Relaxed structures: amorphous La71Ba20Hf9 oxide

A learned potential made each cell by melting and quenching, and DFT then relaxed it at 0 K.

A cell of the glass, with its volume free (Ba8Hf4La28O58), relaxed in r2SCAN+rVV10:
98
Lattice="12.0356 0 0 0 12.0356 0 0 0 12.0356" pbc="T T T"
La 3.022 7.317 0.043
O 7.064 6.762 0.122
O 0.762 9.427 0.208
La 10.708 4.52 0.465
La 4.394 3.882 0.616
O 0.848 6.005 0.564
Hf 1.651 1.798 0.664
La 8.611 8.643 0.717
La 5.011 11.194 0.92
La 7.869 2.045 1.022
La 11.323 11.321 0.972
O 6.754 9.752 1.166
O 0.187 3.006 1.463
Hf 7.815 5.481 1.548
O 9.718 6.587 1.515
La 11.884 7.836 1.576
O 3.748 5.817 1.733
O 6.335 4.141 1.798
O 9.582 0.534 1.886
O 5.913 1.13 1.901
O 2.981 2.765 2.047
O 1.359 0.288 2.079
O 9.123 3.926 2.138
O 10.182 9.414 2.36
Ba 1.565 4.929 2.928
O 4.213 10.823 3.022
O 7.461 6.519 3.255
O 1.285 8.179 3.275
La 4.138 1.255 3.416
La 1.864 10.526 3.633
Ba 11.819 1.823 3.719
Ba 5.904 8.732 3.651
La 9.382 11.412 3.915
Ba 4.845 5.059 4.022
O 11.69 11.344 4.237
La 9.646 7.664 4.258
O 8.13 9.562 4.48
Ba 8.926 4.284 4.677
O 11.375 5.836 4.689
O 9.363 1.718 4.841
O 1.525 3.289 4.996
O 2.779 0.174 5.095
O 4.712 2.592 5.221
O 3.077 6.281 5.521
La 1.056 7.491 5.541
O 6.685 4.507 5.719
O 10.949 8.792 5.806
O 1.86 9.624 6.04
O 8.571 7.124 6.335
O 5.93 8.759 6.353
La 2.561 1.879 6.524
La 0.106 4.271 6.525
La 11.902 10.813 6.644
O 9.546 11.537 6.642
O 11.803 1.48 6.712
Hf 9.722 1.576 6.802
Hf 5.931 2.986 6.818
La 8.182 9.539 6.871
Ba 4.131 10.566 6.933
La 6.477 6.464 7.01
O 9.98 3.646 7.127
O 7.6 2.042 7.552
O 4.771 1.548 7.745
O 0.295 6.267 7.75
O 5.092 4.318 8.029
Ba 3.245 6.31 8.092
La 9.958 6.598 8.23
O 1.723 3.71 8.265
O 7.95 5.416 8.721
O 9.662 8.85 8.685
O 2.27 0.819 8.758
O 7.372 10.797 8.785
O 10.035 1.318 8.859
O 5.545 7.115 9.04
O 12.011 10.866 9.063
La 6.23 0.672 9.414
La 0.227 1.741 9.377
La 8.85 3.232 9.549
O 4.551 11.029 9.509
La 3.603 2.812 9.594
La 9.484 11.254 9.63
O 1.86 7.534 10.044
La 11.837 8.737 10.114
O 11.043 3.697 10.232
La 0.893 5.284 10.165
Ba 6.006 9.106 10.32
La 6.305 5.337 10.363
O 10.949 6.63 10.455
La 2.43 11.126 10.494
O 5.71 2.931 10.676
O 3.77 5.302 10.773
O 8.077 1 10.871
O 1.866 3.117 11.134
O 0.471 0.606 11.457
O 10.049 9.971 11.486
O 8.374 4.233 11.678
O 3.342 0.782 11.827
O 3.841 9.481 11.829

A cell of the glass, with its volume free (Ba8Hf3La30O59), relaxed in r2SCAN+rVV10:
100
Lattice="12.2415 0 0 0 12.2415 0 0 0 12.2415" pbc="T T T"
O 10.207 1.553 0.008
O 4.58 5.775 0.039
O 10.138 7.426 0.394
O 11.778 10.072 0.461
O 2.24 10.561 0.634
La 6.931 11.652 0.833
O 1.761 1.893 0.997
O 11.066 4.435 0.952
O 4.69 0.311 1.326
O 7.578 1.663 1.297
La 9.153 5.576 1.44
O 1.392 6.391 1.424
La 0.365 0.049 1.639
O 4.838 8.399 1.7
La 9.826 9.364 1.756
La 6.199 3.431 1.871
La 1.088 8.602 1.891
O 3.679 3.821 1.967
La 3.794 6.279 2.146
La 9.724 2.061 2.215
O 10.189 11.836 2.199
La 3.343 1.608 2.712
Ba 0.86 4.155 2.743
O 7.653 10.23 2.707
Ba 4.072 10.449 2.927
O 8.43 3.94 3
O 5.963 5.661 3.091
O 8.958 7.302 3.088
La 6.69 8.081 3.094
O 11.795 1.819 3.308
O 11.576 9.069 3.502
O 1.713 11.948 3.547
O 2.365 8.782 3.772
O 5.383 2.44 3.979
O 2.74 5.737 4.196
La 9.405 11.36 4.426
O 2.251 2.663 4.65
O 5.463 8.721 4.878
La 4.058 4.074 5.06
La 7.601 4.881 5.058
La 10.246 7.635 5.061
La 0.639 1.2 5.3
La 0.908 10.003 5.302
O 8.562 0.775 5.567
La 3.539 7.483 5.562
O 9.006 9.452 5.715
O 11.307 11.495 5.942
Ba 6.209 0.968 6.091
O 5.571 5.779 6.111
O 8.438 6.73 6.173
O 8.978 3.804 6.479
O 11.721 8.498 6.62
La 6.896 8.589 6.836
O 2.378 9.009 6.818
O 1.962 11.853 6.812
O 5.958 10.777 7.149
O 4.418 3.517 7.311
O 2.929 5.957 7.336
O 0 1.968 7.542
La 9.631 1.851 7.557
La 10.332 10.077 7.742
La 3.711 10.647 7.85
Hf 4.848 5.711 8.033
O 5.08 7.723 8.186
Ba 1.858 3.82 8.25
Ba 9.073 5.368 8.455
O 7.306 1.475 8.582
Ba 1.001 7.645 8.575
La 0.618 0.075 8.721
O 8.291 9.439 8.748
O 10.396 12.186 8.931
O 6.597 4.879 9.066
O 4.676 0.189 9.159
La 5.135 2.49 9.195
La 6.845 11.433 9.375
O 12.015 9.996 9.519
O 9.811 3.145 9.569
O 4.167 4.957 9.828
O 10.75 6.944 9.785
O 2.549 10.602 9.927
O 2.802 2.152 10.157
O 1.163 4.791 10.584
La 8.863 8.1 10.686
Ba 12.005 2.676 11.027
Hf 6.061 5.259 11.028
O 6.815 7.12 11.01
O 7.975 0.197 11.114
La 8.201 2.451 11.058
O 0.469 12.223 11.15
Hf 0.988 10.091 11.191
O 1.406 8.149 11.322
Ba 4.467 8.428 11.306
O 5.528 10.822 11.312
La 10.227 11.672 11.258
La 3.552 0.037 11.407
O 5.548 3.143 11.459
La 3.063 3.902 11.748
La 12.099 6.321 11.682
O 8.741 9.971 12.03
O 7.639 4.596 12.189

A cell of the glass, with its volume free (Ba8Hf4La28O58), relaxed in r2SCAN+rVV10:
98
Lattice="12.0129 0 0 0 12.0129 0 0 0 12.0129" pbc="T T T"
O 6.548 6.045 0.17
O 8.551 3.223 0.448
O 10.352 5.767 0.425
O 10.32 9.395 0.439
O 11.482 2.546 0.496
La 2.821 9.754 0.46
La 6.249 8.461 0.985
O 8.657 11.753 0.988
O 1.95 6.417 1.057
O 5.287 2.563 1.199
La 11.847 7.661 1.151
O 4.882 10.545 1.171
La 4.629 5.127 1.465
La 6.423 0.288 1.602
O 8.424 7.704 1.691
La 8.399 5.27 1.775
O 1.733 11.874 1.759
La 9.707 1.762 1.936
Ba 0.308 4.323 2.274
O 4.623 7.489 2.323
O 1.549 9.175 2.426
La 9.277 9.812 2.448
Ba 3.226 1.76 2.607
O 7 10.075 2.906
O 9.713 3.816 3.145
O 2.924 4.65 3.135
O 6.411 4.932 3.108
O 11.984 6.712 3.19
O 11.072 11.208 3.239
O 7.864 1.366 3.269
La 2.46 7.106 3.422
Hf 1.057 10.961 3.401
O 5.301 0.443 3.658
La 4.744 9.84 3.72
La 6.5 2.913 4.256
O 3.027 11.264 4.484
O 0.304 3.541 4.906
O 4.135 2.465 5.035
O 3.996 8.091 4.994
O 0.787 0.209 5.099
O 0.899 9.562 5.125
Ba 7.713 11.484 5.144
Ba 6.284 6.571 5.161
La 11.407 7.533 5.235
O 9.642 9.252 5.211
La 10.108 3.677 5.467
La 2.436 4.162 5.487
Hf 4.581 0.521 5.594
O 1.555 6.406 5.739
La 10.859 11.223 5.802
O 5.437 10.649 5.863
O 7.532 4.013 6.049
O 9.81 1.265 6.185
O 9.93 6.013 6.32
Hf 2.006 10.827 6.327
O 4.395 5.497 6.387
O 6.24 1.237 6.467
O 3.117 0.492 7.036
La 3.167 7.378 7.027
Ba 0.381 1.815 7.479
Ba 5.088 3.357 7.568
O 11.622 7.999 7.553
O 0.442 11.102 7.572
La 9.249 8.479 7.675
O 2.902 9.718 7.748
O 8.356 10.726 7.737
O 1.966 3.961 7.894
O 7.054 7.449 7.944
O 10.696 3.737 7.978
La 8.338 5.041 8.072
La 8.602 1.24 8.26
La 0.007 5.678 8.25
Ba 6.045 9.999 8.324
O 1.978 7.126 9.054
La 0.671 9.279 9.197
La 3.372 0.183 9.372
O 6.265 4.678 9.364
O 9.837 6.131 9.48
O 8.438 3.163 9.558
O 10.168 9.206 9.665
O 10.159 0.57 9.811
O 1.571 1.442 9.797
O 4.404 2.184 9.855
O 7.055 0.487 10.143
La 2.454 3.525 10.099
La 5.681 6.672 10.115
O 0.811 5.166 10.551
O 2.122 10.833 10.626
La 8.823 10.973 10.732
O 7.212 8.802 10.809
La 6.545 2.808 10.928
La 10.354 3.849 10.901
O 3.803 5.247 11.088
Hf 2.284 6.68 11.057
La 9.252 7.605 11.177
O 3.968 7.98 11.234
O 1.069 8.337 11.357
Ba 0.134 0.251 11.558

A cell of the glass, with its volume free (Ba8Hf4La28O58), relaxed in r2SCAN+rVV10:
98
Lattice="12.0257 0 0 0 12.0257 0 0 0 12.0257" pbc="T T T"
La 9.6 3.023 0.06
O 11.652 4.153 0.204
La 1.348 2.702 0.266
O 3.413 1.285 0.631
O 1.37 10.682 0.605
La 3.859 10.922 0.649
O 6.305 6.703 0.842
O 8.533 8.564 0.801
La 6.824 0.922 0.864
O 8.866 11.595 0.915
O 11.659 1.152 1.03
O 5.653 3.035 1.023
O 8.843 5.031 1.011
O 6.222 10.441 1.117
O 11.824 7.75 1.179
O 3.903 8.449 1.185
O 2.86 3.996 1.633
La 1.74 8.681 2.026
O 8.352 2.183 2.195
La 6.744 4.815 2.158
Hf 4.089 2.459 2.281
La 10.124 8.656 2.478
La 6.032 8.447 2.556
La 1.104 0.078 2.657
Ba 10.964 4.655 2.821
La 9.912 0.483 2.852
O 5.359 0.879 2.901
O 2.863 10.648 2.92
O 11.481 10.444 3.196
O 2.639 1.661 3.439
La 3.138 5.563 3.541
O 5.371 6.407 3.579
O 4.978 3.63 3.765
O 11.348 2.067 3.856
O 10.756 6.965 3.999
O 8.174 8.73 3.956
O 2.045 7.715 4.177
La 6.857 1.957 4.315
O 7.918 4.696 4.279
O 1.106 4.707 4.39
O 8.468 0.276 4.65
O 5.218 9.765 4.615
La 3.806 11.762 4.829
La 1.234 2.449 5.215
O 1.417 11.968 5.233
La 8.802 6.722 5.25
Ba 0.596 9.783 5.523
La 7.249 10.414 5.459
La 5.852 5.14 5.697
La 0.379 6.419 5.784
Ba 9.635 2.78 5.867
O 3.632 5.748 5.904
O 5.801 0.446 6.009
La 4.003 8.205 6.08
O 6.386 7.442 6.161
O 10.52 5.036 6.334
O 3.324 1.913 6.404
O 6.743 2.98 6.461
O 10.391 7.655 6.859
Hf 5.068 1.994 7.236
O 0.092 2.123 7.201
O 1.751 7.854 7.162
O 3.375 10.406 7.249
O 8.171 5.734 7.515
O 7.51 10.139 7.768
O 9.151 2.388 8.236
Hf 10.145 6.033 8.203
Ba 1.934 0.518 8.251
O 4.981 3.76 8.292
Ba 10.192 9.642 8.349
Ba 2.782 5.305 8.373
La 6.978 7.688 8.376
O 0.06 5.499 8.516
O 4.67 8.099 8.472
O 4.783 0.946 8.883
La 7.459 3.979 8.907
La 5.372 10.665 8.944
La 11.451 3.103 9.062
La 2.215 8.986 9.108
O 0.4 10.562 9.359
La 8.529 0.617 9.509
O 9.704 7.488 9.564
O 9.621 4.732 9.843
O 1.76 2.837 10.043
O 6.531 5.922 10.017
O 2.532 6.982 10.403
O 10.595 1.338 10.451
O 3.866 9.974 10.544
O 9.36 10.578 10.498
O 6.775 8.796 10.559
Ba 4.535 2.812 10.704
O 7.669 2.364 10.844
O 6.723 11.68 10.763
Ba 0.059 6.402 11.112
La 4.742 7.521 11.161
La 8.286 6.65 11.452
La 11.419 11.358 11.46
Hf 7.777 10.111 11.765

A cell of the glass, with its volume free (Ba9Hf3La30O60), relaxed in r2SCAN+rVV10:
102
Lattice="12.3272 0 0 0 12.3272 0 0 0 12.3272" pbc="T T T"
La 5.217 5.177 0.06
La 6.802 8.25 0.114
O 0.962 7.423 0.191
La 9.802 11.305 0.18
O 0.643 3.696 0.286
La 2.731 2.664 0.63
O 2.594 10.135 0.655
O 1.859 0.466 0.867
La 0.351 9.484 0.855
O 5.328 9.702 1.032
La 3.374 7.895 1.241
O 2.766 5.545 1.253
O 10.513 9.312 1.404
O 4.781 3.408 1.549
O 7.93 12.261 1.481
O 4.696 0.05 1.747
La 8.875 4.647 1.839
La 12.291 1.546 1.943
O 10.378 6.347 1.989
O 5.176 6.546 2.138
O 7.547 8.597 2.295
O 10.875 12.158 2.313
O 7.623 2.79 2.537
Ba 0.322 5.246 2.471
O 10.53 3.018 2.558
La 6.732 10.753 2.725
La 2.754 11.355 2.783
La 5.607 1.802 2.948
O 1.911 3.016 2.976
La 9.611 8.282 3.244
La 9.096 1.034 3.258
O 0.944 9.578 3.254
La 3.697 4.869 3.405
O 0.972 0.278 3.833
O 8.97 10.634 3.799
O 3.951 9.349 3.907
La 6.127 7.42 3.982
O 8.216 6.521 4.294
La 11.595 11.053 4.43
O 6.923 0.379 4.486
O 1.91 6.152 4.461
O 4.358 2.762 4.719
La 2.118 1.898 5.045
O 3.794 12.012 4.999
La 1.903 8.4 5.097
O 4.776 5.969 5.182
O 6.54 9.557 5.216
O 10.154 0.335 5.47
Hf 4.713 10.283 5.614
O 10.432 8.991 5.822
La 8.328 11.146 5.965
La 5.461 1.25 6.332
O 0.761 10.269 6.341
O 0.875 3.182 6.521
Ba 8.698 7.179 6.684
O 3.501 9.236 6.741
Ba 9.467 2.532 6.778
La 2.319 5.373 6.931
Ba 6.039 5.17 7.218
O 0.752 7.23 7.186
O 5.275 11.4 7.28
O 7.86 0.728 7.423
O 2.886 1.512 7.535
La 11.713 9.003 7.702
La 2.519 11.436 7.745
O 5.651 2.861 7.797
O 8.85 4.829 7.85
Ba 11.44 5.256 8.153
O 8.65 10.329 8.25
O 3.924 5.863 8.309
Hf 1.06 2.269 8.427
O 0.609 0.174 8.602
O 11.322 2.532 8.78
O 1.518 4.244 8.909
O 7.144 7.272 8.984
O 9.988 7.834 8.978
Ba 10.404 12.296 9.027
Ba 4.481 8.255 9.176
La 6.769 11.964 9.234
Hf 8.244 8.877 9.53
La 4.23 2.76 9.588
O 2.947 10.828 9.89
La 8.107 5.079 10.166
O 6.408 9.809 10.208
O 1.845 1.918 10.335
O 6.263 3.938 10.548
O 11.63 5.347 10.57
O 8.53 0.126 10.697
O 5.234 0.841 10.666
La 1.096 12.097 11.019
O 11.712 10.444 11.141
La 11.242 3.064 11.191
La 1.61 5.496 11.202
O 3.48 4.113 11.284
O 8.777 9.114 11.406
O 4.488 7.358 11.662
Ba 10.565 7.308 11.835
O 11.416 0.861 11.943
O 9.143 3.713 11.855
La 4.404 11.208 11.892
Ba 7.256 1.867 12.116
O 7.615 6.058 12.285

A cell of the glass, with its volume free (Ba8Hf4La30O61), relaxed in r2SCAN+rVV10:
103
Lattice="12.3383 0 0 0 12.3383 0 0 0 12.3383" pbc="T T T"
O 7.191 7.015 0.104
La 8.905 8.765 0.085
La 11.819 11.667 0.079
La 2.464 1.902 0.288
O 4.495 7.225 0.282
O 10.427 1.257 0.545
Ba 8.105 2.247 0.568
O 3.75 3.883 0.645
O 9.928 10.61 1.036
La 5.636 5.136 1.249
O 0.816 10.285 1.35
O 3.67 0.215 1.546
Ba 2.223 8.203 1.479
Hf 5.901 8.398 1.456
O 6.672 0.34 1.583
O 0.815 0.967 1.565
La 10.683 5.527 1.97
O 9.734 7.558 2.059
O 7.508 9.347 2.248
O 0.455 6.566 2.405
O 9.313 3.663 2.466
O 4.5 9.13 2.644
Ba 11.259 1.898 2.946
O 6.273 6.926 2.863
La 8.26 11.492 2.857
O 5.95 3.599 3.035
La 1.726 11.664 3.046
La 5.118 1.099 3.14
Ba 11.5 9.208 3.122
O 3.699 5.688 3.281
La 8.189 7.902 3.941
O 11.825 11.838 3.918
O 8.982 1.156 4.256
La 8.122 3.403 4.307
La 1.342 5.87 4.286
O 1.904 9.549 4.345
Hf 4.473 4.18 4.396
La 4.54 7.474 4.495
O 6.337 12.012 4.454
O 9.082 10.072 4.638
O 3.277 0.321 4.664
O 11.724 4.629 4.681
O 8.993 5.714 4.736
O 2.597 3.63 4.875
O 5.199 2.43 5.237
Ba 4.436 10.524 5.237
O 11.975 7.389 5.271
O 6.406 8.122 5.617
La 10.391 11.891 5.697
O 5.061 5.358 5.848
Hf 10.551 6.144 5.915
O 2.662 7.057 6.104
La 3.25 1.876 6.394
La 6.696 0.943 6.534
La 0.146 3.36 6.545
La 1.06 8.983 6.477
O 7.947 3.111 6.689
O 11.5 1.329 6.769
O 9.492 7.478 7.006
Ba 7.362 5.768 7.086
Ba 7.705 9.738 7.071
O 10.743 4.759 7.324
O 11.449 10.44 7.254
O 5.585 11.224 7.398
O 8.607 0.176 7.663
O 2.073 3.882 7.664
La 3.524 5.707 7.807
O 5.021 1.655 8.04
La 9.686 2.488 8.114
O 2.135 10.463 8.104
O 2.103 1.142 8.293
O 0.395 7.843 8.568
La 0.134 12.149 8.739
La 10.58 8.823 8.919
La 3.925 11.815 8.921
O 12.186 3.092 8.964
O 6.646 6.366 9.375
Hf 1.767 2.787 9.513
O 3.544 7.108 9.603
O 8.531 9.811 9.69
O 10.559 0.744 9.835
O 3.534 3.965 9.777
La 8.563 12.016 9.987
O 9.031 3.304 10.1
Ba 11.924 5.807 10.088
La 1.829 8.946 10.086
La 5.491 2.64 10.177
O 12.099 10.351 10.313
La 5.546 8.073 10.522
O 4.023 10.143 10.546
O 9.898 7.366 10.691
O 0.961 1.204 10.791
O 6.723 0.697 10.896
O 3.946 1.083 10.918
La 8.324 5.485 10.911
O 1.208 3.851 11.236
La 11.23 2.657 11.254
La 2.9 5.512 11.5
O 1.329 7.177 11.512
O 6.629 4.045 11.806
O 10.447 4.751 12.169
O 6.344 9.625 12.188
La 5.211 11.717 12.233
